Relaxed structures from a DFT study of N on O's site in amorphous In-Zn oxide (In:Zn = 5:1)

They can include metastable forms and reference structures, such as a clean host or a free molecule. Learned potentials proposed many of the starting structures, and made any amorphous part.

A periodic cell (In60NO101Zn12, charge +1), relaxed in r2SCAN:
174
Lattice="13.2354 0 0 0 13.2354 0 0 0 13.2354" pbc="T T T"
O 10.919 3.002 0.146
O 2.426 7.374 0.057
O 3.466 4.191 0.153
Zn 0.002 6.306 0.286
In 6.864 6.222 0.423
O 0.733 11.835 0.5
In 7.577 13.118 0.603
O 8.31 1.852 0.673
In 12.878 3.1 0.812
O 4.906 6.916 0.824
O 9.054 8.61 0.843
O 11.571 10.389 0.781
O 6.681 4.145 1.104
N 1.726 6.511 1.09
O 11.215 6.183 1.165
In 4.022 8.867 1.155
O 5.571 12.823 1.153
O 0.146 1.091 1.262
In 11.103 8.385 1.314
Zn 4.894 3.467 1.438
O 3.514 1.986 1.523
In 12.088 12.424 1.482
O 1.587 9.452 1.69
O 3.898 10.904 1.662
Zn 2.478 4.821 1.768
O 6.309 9.406 1.769
In 1.91 11.439 2.232
O 1.028 3.686 2.339
O 10.561 0.126 2.45
In 7.846 2.975 2.447
O 7.855 12.093 2.433
O 7.051 6.682 2.554
In 8.093 8.534 2.644
In 1.673 1.675 2.772
O 11.556 3.59 2.79
O 4.153 4.702 2.837
In 1.336 7.655 2.824
In 4.494 0.719 2.86
In 5.969 11.195 2.869
In 10.542 5.505 3.001
O 12.392 8.118 3.036
In 5.011 6.533 3.058
O 3.546 8.014 3.152
O 2.59 13.064 3.168
O 13.219 11.795 3.263
O 5.95 2.323 3.381
O 8.774 4.547 3.444
In 10.867 1.803 3.655
O 9.556 7.344 3.733
In 9.414 12.244 3.847
O 8.756 1.74 3.886
O 13.125 1.708 4.046
O 10.5 10.462 3.961
In 12.561 9.991 4.159
O 3.158 2.11 4.34
In 13.098 3.904 4.269
O 0.998 5.868 4.305
O 7.777 9.709 4.295
O 5.495 12.812 4.342
Zn 4.428 3.53 4.387
O 5.017 10.127 4.521
In 7.935 6.07 4.596
O 1.169 8.8 4.637
In 7.023 1.029 4.838
O 11.488 5.385 4.902
In 3.179 9.188 4.946
O 5.929 6.701 5.026
In 12.966 13.101 5.055
O 10.892 0.207 5.17
In 12.689 7.083 5.181
In 9.61 9.124 5.333
O 8.171 12.655 5.526
In 6.342 8.751 5.566
O 3.843 4.798 5.716
O 11.654 8.72 5.831
O 13.092 11.142 5.934
Zn 2.333 1.952 6.038
Zn 5.052 11.543 5.966
O 11.224 2.914 6.15
O 8.25 7.737 6.122
O 0.909 3.498 6.166
In 1.897 5.369 6.216
Zn 10.195 4.532 6.275
O 1.268 0.391 6.377
O 6.429 2.331 6.375
O 8.195 4.942 6.398
O 4.084 8.088 6.493
O 3.186 10.702 6.517
In 10.224 1.181 6.923
In 4.844 6.13 6.938
O 0.296 6.516 7.032
O 6.562 10.151 7.022
In 1.565 11.786 7.18
O 9.828 10.344 7.254
In 11.982 10.07 7.433
In 7.968 11.695 7.381
O 5.597 12.553 7.586
In 5.288 1.32 7.75
O 3.358 1.99 7.744
In 12.824 2.808 7.724
O 12.073 0.869 7.93
In 7.265 3.633 7.865
O 10.331 5.723 7.882
In 8.397 6.656 7.862
Zn 3.645 9.31 7.927
O 2.895 5.713 8.066
O 9.042 0.052 8.178
O 9.224 2.841 8.232
O 6.18 7.181 8.239
O 5.325 4.511 8.486
In 12.151 6.379 8.565
O 0.037 11.263 8.584
Zn 6.692 9.185 8.786
O 11.53 8.528 8.874
O 2.767 12.215 9.029
In 3.342 3.783 9.057
O 1.23 2.787 9.156
Zn 4.778 11.827 9.237
O 6.606 1.884 9.299
O 12.159 4.195 9.269
O 4.932 9.887 9.304
O 7.933 5.182 9.361
O 8.404 8.106 9.393
O 2.323 8.996 9.395
In 9.671 9.8 9.385
O 7.78 10.849 9.416
In 2.2 0.945 9.572
In 9.967 4.306 9.633
In 2.167 6.876 9.639
In 11.862 13.016 9.705
In 8.694 1.371 9.764
In 6.009 5.992 9.978
O 0.178 6.744 10.201
In 1.355 10.941 10.219
O 10.614 11.461 10.243
O 3.737 2.112 10.407
O 10.73 1.349 10.468
O 0.591 13.108 10.581
O 2.434 4.963 10.694
O 4.131 7.129 10.671
In 0.518 3.993 10.835
Zn 5.596 1.183 10.883
O 10.598 6.042 10.864
In 12.115 8.267 10.938
Zn 7.428 11.96 10.922
In 3.965 9.194 10.988
O 5.443 12.446 10.993
O 8.919 3.146 11.19
In 8.911 7.235 11.327
O 13.007 10.123 11.28
O 10.139 8.995 11.431
O 8.082 0.442 11.606
O 5.864 5.129 11.83
O 2.556 10.462 11.926
O 7.042 7.752 12.051
O 1.116 2.475 12.269
In 10.454 11.006 12.303
O 2.945 0.194 12.388
In 7.223 3.414 12.39
In 3.82 5.907 12.392
In 10.005 1.417 12.456
O 5.582 2.144 12.526
In 0.858 0.366 12.612
In 3.389 2.264 12.572
O 12.777 4.728 12.552
O 5.1 9.87 12.608
In 10.595 4.938 12.746
O 8.611 5.545 12.742
O 8.23 11.263 12.668
O 11.199 12.932 12.824
In 4.258 11.894 12.89
O 12.589 8.026 12.988
In 7.195 9.528 13.096
In 0.603 9.796 13.137

A periodic cell (In60NO101Zn12, charge +1), relaxed in HSE06:
174
Lattice="13.2354 0 0 0 13.2354 0 0 0 13.2354" pbc="T T T"
O 10.918 3.01 0.124
O 3.463 4.218 0.138
O 2.453 7.355 0.099
Zn 0.015 6.309 0.286
In 6.89 6.225 0.431
O 0.719 11.854 0.483
In 7.572 13.103 0.609
O 8.298 1.824 0.687
In 12.868 3.088 0.796
O 4.938 6.924 0.822
O 11.596 10.376 0.755
O 9.087 8.671 0.9
O 6.693 4.146 1.085
N 1.734 6.536 1.106
In 4.043 8.863 1.146
O 5.568 12.805 1.134
O 0.137 1.092 1.236
O 11.208 6.167 1.198
In 11.107 8.365 1.332
Zn 4.892 3.504 1.433
O 3.516 2.028 1.522
In 12.083 12.435 1.47
O 3.887 10.886 1.643
O 1.55 9.469 1.668
Zn 2.462 4.824 1.763
O 6.321 9.417 1.796
In 1.909 11.442 2.2
O 1.002 3.677 2.324
In 7.828 2.967 2.443
O 7.85 12.08 2.432
O 10.588 0.076 2.517
O 7.055 6.695 2.549
In 8.1 8.528 2.667
In 4.494 0.74 2.827
In 1.666 1.681 2.762
O 11.527 3.558 2.816
O 4.158 4.736 2.828
In 1.345 7.682 2.822
In 5.947 11.213 2.849
In 10.514 5.467 3.008
O 12.4 8.135 3.042
In 5.025 6.555 3.056
O 3.565 8.032 3.137
O 2.598 13.081 3.087
O 13.226 11.784 3.248
O 5.949 2.315 3.364
O 8.731 4.552 3.429
In 10.847 1.777 3.665
O 9.55 7.316 3.751
O 8.744 1.743 3.872
In 9.401 12.203 3.858
O 13.122 1.7 4.035
O 10.515 10.455 4
In 12.575 9.99 4.166
O 3.133 2.112 4.332
In 13.087 3.89 4.262
O 0.976 5.862 4.308
O 7.819 9.681 4.32
O 5.486 12.829 4.302
Zn 4.367 3.553 4.368
O 5.041 10.134 4.524
In 7.936 6.069 4.61
O 1.205 8.823 4.612
In 7.025 1.021 4.822
O 11.476 5.365 4.891
In 3.209 9.19 4.94
O 5.946 6.723 5.019
In 12.951 13.088 5.026
O 10.893 0.235 5.209
In 12.67 7.059 5.164
In 9.635 9.094 5.347
O 8.147 12.627 5.503
In 6.369 8.764 5.571
O 3.819 4.847 5.696
O 11.677 8.703 5.834
O 13.072 11.143 5.928
Zn 2.303 1.941 6.033
Zn 5.055 11.559 5.95
O 8.265 7.73 6.144
O 11.237 2.924 6.23
O 0.892 3.498 6.165
In 1.873 5.364 6.218
O 1.259 0.357 6.331
Zn 10.205 4.542 6.303
O 6.453 2.308 6.373
O 8.202 4.941 6.402
O 4.104 8.099 6.482
O 3.179 10.698 6.506
In 4.83 6.143 6.928
In 10.27 1.187 6.976
O 0.259 6.488 7.016
O 6.598 10.158 7.022
In 1.559 11.777 7.159
O 9.857 10.333 7.267
In 12 10.053 7.434
In 8.012 11.684 7.367
O 5.563 12.569 7.567
In 5.281 1.33 7.73
O 3.36 2.006 7.73
In 12.824 2.826 7.75
In 7.27 3.622 7.85
O 10.326 5.726 7.915
In 8.391 6.648 7.874
Zn 3.651 9.312 7.921
O 12.095 0.882 8.003
O 2.882 5.718 8.059
O 9.032 0.068 8.165
O 6.173 7.161 8.239
O 9.216 2.841 8.264
O 5.309 4.499 8.462
In 12.151 6.373 8.573
O 0.09 11.203 8.569
Zn 6.712 9.197 8.782
O 11.53 8.525 8.88
In 3.329 3.78 9.047
O 2.751 12.245 9.003
O 1.227 2.786 9.155
Zn 4.758 11.83 9.215
O 6.589 1.879 9.279
O 12.161 4.196 9.296
O 7.915 5.167 9.343
O 4.948 9.89 9.297
O 8.41 8.101 9.4
O 2.356 8.973 9.399
In 9.689 9.794 9.391
O 7.821 10.856 9.408
In 2.186 0.953 9.558
In 9.951 4.307 9.647
In 2.176 6.87 9.646
In 8.669 1.367 9.768
In 11.857 13.028 9.76
In 5.99 5.953 9.944
O 0.181 6.764 10.184
In 1.393 10.939 10.209
O 10.675 11.426 10.271
O 3.709 2.11 10.4
O 10.689 1.322 10.498
O 0.593 13.109 10.598
O 2.426 4.96 10.671
O 4.131 7.128 10.686
In 0.526 3.993 10.842
Zn 5.585 1.179 10.875
O 10.577 6.014 10.874
In 12.13 8.28 10.929
Zn 7.398 11.952 10.914
In 3.989 9.197 10.975
O 5.427 12.441 10.977
O 8.888 3.144 11.194
In 8.921 7.238 11.327
O 13.1 10.068 11.271
O 10.15 8.99 11.43
O 8.05 0.439 11.595
O 5.884 5.155 11.815
O 2.648 10.546 11.861
O 7.095 7.766 12.108
O 1.123 2.481 12.265
In 10.391 10.998 12.325
O 2.979 0.225 12.438
In 7.205 3.431 12.376
In 3.856 5.931 12.407
In 9.96 1.432 12.466
O 5.572 2.18 12.493
In 0.918 0.379 12.616
In 3.4 2.291 12.567
O 12.787 4.725 12.561
O 5.111 9.839 12.617
O 8.201 11.254 12.665
In 10.606 4.953 12.762
O 8.634 5.565 12.758
In 4.252 11.874 12.861
O 11.059 12.911 12.891
O 12.551 8.007 12.984
In 7.192 9.529 13.135
In 0.486 9.819 13.185

A periodic cell (In60NO101Zn12, net moment 1 μB), relaxed in r2SCAN:
174
Lattice="13.2354 0 0 0 13.2354 0 0 0 13.2354" pbc="T T T"
O 3.448 4.272 0.127
O 10.931 2.985 0.154
Zn 13.202 6.333 0.293
In 6.816 6.225 0.41
O 0.725 11.699 0.452
In 7.587 13.127 0.616
O 8.324 1.853 0.68
In 12.904 3.063 0.789
O 4.83 6.894 0.845
O 9.024 8.542 0.826
O 11.275 10.465 0.882
O 6.694 4.15 1.115
O 11.187 6.222 1.145
In 4.07 8.894 1.114
O 5.569 12.867 1.136
O 0.155 1.028 1.262
In 11.124 8.433 1.287
Zn 4.907 3.495 1.374
N 1.512 6.237 1.356
O 3.499 2.055 1.532
In 12.096 12.359 1.456
O 3.908 10.921 1.637
O 1.633 9.395 1.726
Zn 2.504 4.685 1.849
O 6.297 9.395 1.772
In 1.896 11.41 2.196
O 10.557 0.081 2.423
O 1.001 3.6 2.377
O 7.826 12.077 2.437
In 7.839 2.975 2.454
O 7.019 6.674 2.543
In 8.083 8.512 2.639
In 4.495 0.737 2.82
In 1.649 1.621 2.799
O 11.533 3.594 2.793
O 4.193 4.664 2.852
In 1.328 7.633 2.87
In 5.924 11.193 2.852
In 10.54 5.526 2.991
O 12.372 8.126 3.049
In 4.987 6.525 3.072
O 2.608 13.04 3.114
O 3.538 8.007 3.165
O 13.223 11.771 3.259
O 5.958 2.304 3.393
O 8.774 4.549 3.441
In 10.851 1.774 3.587
O 9.534 7.334 3.744
In 9.398 12.221 3.837
O 8.749 1.721 3.876
O 13.078 1.681 4.043
O 10.504 10.47 4.024
In 12.557 9.968 4.165
O 3.156 2.084 4.345
In 13.056 3.876 4.297
O 7.779 9.681 4.299
O 5.464 12.806 4.323
Zn 4.444 3.496 4.403
O 0.969 5.819 4.374
O 5.02 10.115 4.53
In 7.925 6.059 4.598
O 1.161 8.762 4.684
In 7.012 0.999 4.829
O 11.459 5.392 4.905
O 5.925 6.692 5.032
In 3.184 9.164 4.96
In 12.922 13.08 5.051
O 10.856 0.221 5.161
In 12.687 7.062 5.233
In 9.606 9.103 5.343
O 8.137 12.613 5.511
In 6.345 8.739 5.584
O 3.84 4.779 5.72
O 11.648 8.701 5.86
O 13.077 11.128 5.929
Zn 2.329 1.941 6.044
Zn 5.045 11.539 5.957
O 8.252 7.722 6.134
O 11.241 2.943 6.187
O 0.904 3.459 6.178
In 1.884 5.33 6.241
O 1.268 0.367 6.316
Zn 10.188 4.549 6.283
O 6.417 2.308 6.368
O 8.189 4.929 6.398
O 4.092 8.081 6.515
O 3.19 10.682 6.522
In 10.23 1.201 6.924
In 4.84 6.117 6.943
O 0.27 6.472 7.086
O 6.561 10.128 7.052
In 1.568 11.783 7.144
O 9.818 10.333 7.272
In 11.969 10.074 7.443
In 7.963 11.68 7.386
O 5.597 12.536 7.581
In 5.276 1.301 7.747
In 12.812 2.823 7.748
O 3.349 1.988 7.755
O 12.084 0.867 7.92
In 7.252 3.62 7.854
O 10.316 5.73 7.902
In 8.377 6.651 7.881
Zn 3.667 9.299 7.963
O 2.882 5.707 8.067
O 9.038 0.051 8.159
O 9.216 2.833 8.227
O 6.206 7.159 8.214
O 5.313 4.494 8.476
In 12.12 6.392 8.626
O 0.031 11.291 8.563
Zn 6.676 9.172 8.827
O 11.529 8.549 8.903
O 2.782 12.264 8.961
In 3.329 3.809 9.072
O 1.226 2.814 9.165
Zn 4.772 11.796 9.245
O 6.6 1.893 9.285
O 12.14 4.196 9.298
O 7.915 5.15 9.357
O 8.396 8.096 9.43
O 2.314 9.007 9.391
In 9.666 9.788 9.403
O 4.923 9.861 9.369
O 7.787 10.853 9.435
In 2.207 0.972 9.562
In 9.947 4.302 9.641
In 2.156 6.9 9.628
In 11.877 13.02 9.704
In 8.686 1.364 9.755
In 5.997 5.968 9.98
O 0.168 6.774 10.234
In 1.402 10.988 10.151
O 10.67 11.43 10.246
O 10.726 1.348 10.44
O 3.719 2.158 10.42
O 4.192 7.051 10.528
O 0.61 13.135 10.561
O 2.388 4.997 10.711
Zn 5.574 1.254 10.883
In 0.496 4.002 10.853
O 10.574 6.026 10.873
Zn 7.399 11.976 10.928
O 5.451 12.527 10.947
In 12.153 8.339 10.97
In 3.947 9.12 11.087
O 8.925 3.138 11.194
O 13.177 10.097 11.301
In 8.916 7.242 11.376
O 10.161 8.998 11.456
O 8.109 0.447 11.604
O 2.699 10.729 11.791
O 5.858 5.144 11.86
O 7.031 7.754 12.071
O 1.071 2.464 12.285
In 10.426 11.049 12.31
O 2.949 0.267 12.428
In 10.017 1.414 12.441
In 7.23 3.454 12.386
In 3.718 6.044 12.389
O 5.57 2.196 12.536
In 0.862 0.291 12.619
In 3.348 2.327 12.578
O 12.758 4.737 12.564
O 5.203 9.977 12.565
O 2.79 8.096 12.668
O 8.231 11.293 12.669
In 10.583 4.924 12.758
O 8.593 5.521 12.755
In 4.291 11.947 12.83
O 11.276 12.962 12.774
O 12.674 8.095 13.023
In 1.077 9.604 12.97
In 7.22 9.543 13.104

A periodic cell (In60NO101Zn12, net moment 1 μB), relaxed in HSE06:
174
Lattice="13.2354 0 0 0 13.2354 0 0 0 13.2354" pbc="T T T"
O 10.934 2.995 0.139
O 3.442 4.302 0.103
Zn 13.197 6.328 0.293
In 6.842 6.235 0.42
O 0.727 11.702 0.437
In 7.596 13.11 0.633
O 8.322 1.821 0.699
In 12.905 3.039 0.755
O 4.855 6.907 0.84
O 9.057 8.589 0.879
O 11.301 10.461 0.859
O 6.705 4.15 1.093
In 4.091 8.901 1.106
O 5.579 12.865 1.124
O 0.154 1.019 1.232
O 11.181 6.216 1.17
In 11.148 8.439 1.287
Zn 4.904 3.537 1.368
N 1.487 6.253 1.402
In 12.094 12.354 1.438
O 3.505 2.097 1.524
O 3.912 10.916 1.629
O 1.636 9.41 1.712
Zn 2.489 4.679 1.831
O 6.309 9.409 1.791
In 1.897 11.417 2.173
In 7.823 2.969 2.447
O 0.972 3.584 2.35
O 7.827 12.062 2.444
O 10.595 0.034 2.49
O 7.017 6.688 2.536
In 8.092 8.504 2.659
In 4.498 0.759 2.784
In 1.639 1.626 2.789
O 11.498 3.571 2.829
O 4.191 4.7 2.839
In 5.912 11.206 2.846
In 1.334 7.673 2.875
In 10.513 5.499 2.997
O 2.618 13.063 3.035
In 4.996 6.548 3.067
O 12.38 8.152 3.051
O 3.556 8.025 3.155
O -0.001 11.756 3.248
O 5.955 2.3 3.377
O 8.731 4.558 3.42
In 10.833 1.753 3.601
O 9.523 7.306 3.768
O 8.736 1.72 3.859
In 9.392 12.191 3.851
O 13.076 1.674 4.033
O 10.509 10.463 4.064
In 12.56 9.969 4.173
O 3.126 2.091 4.334
In 13.048 3.866 4.283
O 7.807 9.65 4.319
O 5.457 12.824 4.287
Zn 4.382 3.519 4.379
O 0.944 5.806 4.385
O 5.039 10.123 4.54
In 7.923 6.057 4.613
O 1.191 8.777 4.673
In 7.013 0.995 4.813
O 11.446 5.379 4.898
O 5.938 6.712 5.023
In 3.209 9.162 4.96
In 12.909 13.066 5.019
O 10.86 0.244 5.199
In 12.671 7.04 5.227
In 9.622 9.075 5.355
O 8.119 12.595 5.496
In 6.366 8.751 5.596
O 3.815 4.821 5.702
O 11.662 8.684 5.863
O 13.052 11.128 5.922
Zn 5.033 11.562 5.94
Zn 2.295 1.927 6.037
O 0.882 3.455 6.178
In 1.857 5.319 6.246
O 8.263 7.715 6.158
O 1.258 0.331 6.274
O 11.24 2.946 6.257
Zn 10.199 4.559 6.309
O 6.439 2.286 6.367
O 8.194 4.928 6.402
O 4.112 8.091 6.509
O 3.178 10.677 6.515
In 4.825 6.128 6.928
In 10.267 1.199 6.972
O 0.235 6.444 7.079
O 6.599 10.131 7.06
In 1.556 11.77 7.124
O 9.84 10.324 7.286
In 11.978 10.059 7.442
In 8.003 11.669 7.374
O 5.556 12.549 7.565
In 5.269 1.309 7.728
O 3.348 1.995 7.742
In 12.806 2.838 7.77
In 7.256 3.61 7.841
O 10.309 5.734 7.933
In 8.369 6.644 7.894
O 12.098 0.878 7.991
Zn 3.672 9.3 7.962
O 2.868 5.707 8.058
O 9.022 0.066 8.15
O 6.199 7.137 8.207
O 9.206 2.834 8.258
O 5.295 4.481 8.454
O 0.075 11.231 8.544
In 12.117 6.389 8.637
Zn 6.691 9.187 8.829
O 11.528 8.55 8.911
O 2.76 12.278 8.95
In 3.314 3.8 9.059
O 1.219 2.804 9.161
Zn 4.757 11.798 9.229
O 6.582 1.888 9.266
O 12.142 4.197 9.32
O 7.894 5.137 9.341
O 8.398 8.093 9.436
O 2.342 8.983 9.401
In 9.679 9.784 9.411
O 4.93 9.862 9.372
O 7.822 10.861 9.432
In 2.189 0.972 9.547
In 2.161 6.889 9.632
In 9.931 4.301 9.653
In 8.662 1.362 9.759
In 11.867 13.038 9.765
In 5.973 5.935 9.941
In 1.422 10.979 10.138
O 0.168 6.803 10.218
O 10.714 11.406 10.268
O 3.687 2.15 10.411
O 10.687 1.338 10.466
O 4.197 7.044 10.531
O 0.61 13.131 10.579
O 2.377 4.989 10.681
Zn 5.565 1.247 10.873
In 0.504 3.995 10.855
O 10.551 5.997 10.886
Zn 7.381 11.972 10.926
O 5.439 12.521 10.937
In 12.168 8.362 10.967
In 3.958 9.121 11.084
O 8.895 3.141 11.2
O -0.001 10.071 11.293
In 8.923 7.243 11.374
O 10.17 8.989 11.455
O 8.082 0.449 11.592
O 5.881 5.18 11.845
O 2.72 10.736 11.775
O 7.081 7.775 12.126
O 1.085 2.459 12.277
In 10.393 11.047 12.326
In 7.21 3.483 12.365
In 3.768 6.066 12.389
O 2.991 0.279 12.472
In 9.976 1.433 12.451
O 5.559 2.239 12.493
In 0.928 0.286 12.627
In 3.361 2.346 12.571
O 12.767 4.727 12.563
O 5.215 9.971 12.567
O 2.821 8.106 12.673
O 8.217 11.292 12.673
In 10.59 4.936 12.774
O 8.609 5.539 12.768
In 4.307 11.938 12.824
O 11.165 12.959 12.821
O 12.678 8.093 13.016
In 1.1 9.598 12.963
In 7.228 9.551 13.141

A periodic cell (In60NO101Zn12, charge -1), relaxed in r2SCAN:
174
Lattice="13.2354 0 0 0 13.2354 0 0 0 13.2354" pbc="T T T"
O 3.508 4.263 0.138
O 10.92 2.969 0.176
In 6.734 6.139 0.309
Zn 13.219 6.284 0.345
O 0.705 11.745 0.401
In 7.552 13.113 0.58
O 8.318 1.828 0.677
In 12.9 3.054 0.797
O 4.814 6.924 0.809
O 9.045 8.591 0.803
O 11.288 10.473 0.868
O 6.686 4.092 1.117
O 11.198 6.213 1.147
N 1.699 6.269 1.125
In 4.241 8.973 1.064
O 5.581 12.743 1.161
O 0.176 1.021 1.258
In 11.154 8.427 1.255
Zn 4.884 3.485 1.418
O 3.645 10.906 1.37
In 12.084 12.395 1.426
O 3.519 1.997 1.545
O 6.321 9.464 1.747
Zn 2.443 4.681 1.89
O 1.135 9.502 1.885
In 1.815 11.435 2.191
O 10.6 0.148 2.438
O 1.002 3.533 2.392
O 7.949 12.144 2.426
In 7.846 2.956 2.461
O 6.976 6.636 2.489
In 8.07 8.426 2.579
In 1.359 7.579 2.704
In 4.533 0.625 2.765
In 1.675 1.583 2.819
O 11.545 3.611 2.791
O 4.166 4.664 2.881
In 10.556 5.544 2.994
In 4.943 6.539 3.02
O 12.315 8.001 3.061
O 3.537 8.084 3.075
In 6.263 11.124 3.093
O 2.626 12.994 3.159
O 13.156 11.822 3.257
O 5.96 2.249 3.381
O 8.784 4.548 3.427
In 10.869 1.818 3.638
O 9.479 7.32 3.756
In 9.499 12.248 3.845
O 8.766 1.749 3.925
In 12.603 9.921 4.049
O 10.52 10.439 3.997
O 13.078 1.675 4.066
O 7.716 9.668 4.215
In 13.085 3.877 4.276
O 1.014 5.774 4.33
O 5.502 12.767 4.335
O 3.148 2.059 4.372
Zn 4.428 3.463 4.404
O 5.005 10.094 4.529
In 7.879 6.026 4.574
O 1.15 8.658 4.627
In 7.024 0.993 4.838
O 11.473 5.397 4.901
In 3.148 9.136 4.918
O 5.891 6.674 4.999
In 12.909 13.06 5.049
O 10.848 0.207 5.187
In 12.737 7.067 5.163
In 9.604 9.074 5.297
O 8.119 12.546 5.455
In 6.306 8.707 5.588
O 3.84 4.738 5.75
O 11.636 8.669 5.823
O 13.11 11.074 5.87
Zn 5.008 11.512 5.975
Zn 2.309 1.933 6.059
O 8.208 7.741 6.121
O 11.203 2.942 6.152
O 0.892 3.457 6.185
In 1.884 5.323 6.233
O 1.242 0.36 6.324
Zn 10.184 4.577 6.261
O 6.419 2.307 6.368
O 8.16 4.938 6.389
O 4.087 8.059 6.474
O 3.165 10.645 6.488
In 10.203 1.224 6.923
In 4.827 6.095 6.957
O 0.271 6.471 7.044
O 6.544 10.122 7.029
In 1.558 11.767 7.119
O 9.81 10.325 7.232
In 11.968 10.048 7.377
In 7.962 11.662 7.357
O 5.574 12.534 7.566
In 5.262 1.302 7.737
In 12.795 2.817 7.729
O 3.338 1.988 7.761
O 12.055 0.869 7.898
In 7.228 3.633 7.871
O 10.294 5.755 7.872
In 8.336 6.656 7.875
Zn 3.641 9.259 7.935
O 8.98 0.072 8.119
O 2.872 5.712 8.075
O 9.203 2.846 8.226
O 6.145 7.154 8.267
O 5.283 4.493 8.501
O 0.002 11.283 8.525
In 12.112 6.409 8.575
Zn 6.673 9.176 8.825
O 11.531 8.562 8.882
O 2.764 12.267 8.908
In 3.292 3.816 9.093
O 1.197 2.784 9.157
Zn 4.732 11.778 9.225
O 6.593 1.898 9.272
O 12.114 4.197 9.255
O 7.893 5.16 9.337
O 4.905 9.84 9.327
O 8.391 8.106 9.408
O 2.299 8.977 9.357
In 9.677 9.781 9.375
O 7.792 10.852 9.408
In 2.21 0.961 9.565
In 9.923 4.33 9.627
In 8.681 1.371 9.742
In 2.152 6.879 9.658
In 11.873 13.01 9.677
In 5.918 5.964 10.052
In 1.369 10.973 10.114
O 0.143 6.78 10.194
O 10.654 11.433 10.225
O 10.719 1.333 10.417
O 3.715 2.176 10.411
O 0.594 13.134 10.533
O 2.292 4.979 10.722
O 4.092 7.006 10.729
Zn 5.54 1.245 10.841
In 0.434 3.978 10.834
O 10.566 6.021 10.851
Zn 7.389 11.983 10.896
O 5.448 12.522 10.896
In 12.153 8.325 10.967
In 3.941 9.141 11.07
O 8.953 3.146 11.211
O 13.168 10.091 11.304
In 8.911 7.231 11.373
O 10.154 8.997 11.434
O 8.095 0.461 11.582
O 2.735 10.819 11.652
O 6.037 4.998 11.824
O 7.008 7.745 12.029
O 1.051 2.472 12.28
In 10.434 11.04 12.29
O 2.953 0.312 12.36
In 10.019 1.418 12.425
In 7.223 3.322 12.399
O 5.267 10.005 12.499
In 0.876 0.32 12.588
O 5.57 2.065 12.553
In 3.363 2.356 12.578
O 12.722 4.719 12.552
O 8.242 11.308 12.636
In 3.214 6.215 12.702
O 2.772 8.372 12.734
In 10.574 4.913 12.76
O 8.651 5.625 12.832
In 4.258 11.956 12.782
O 11.245 12.962 12.759
O 12.672 8.062 13.006
In 1.042 9.658 13.02
In 7.259 9.54 13.052
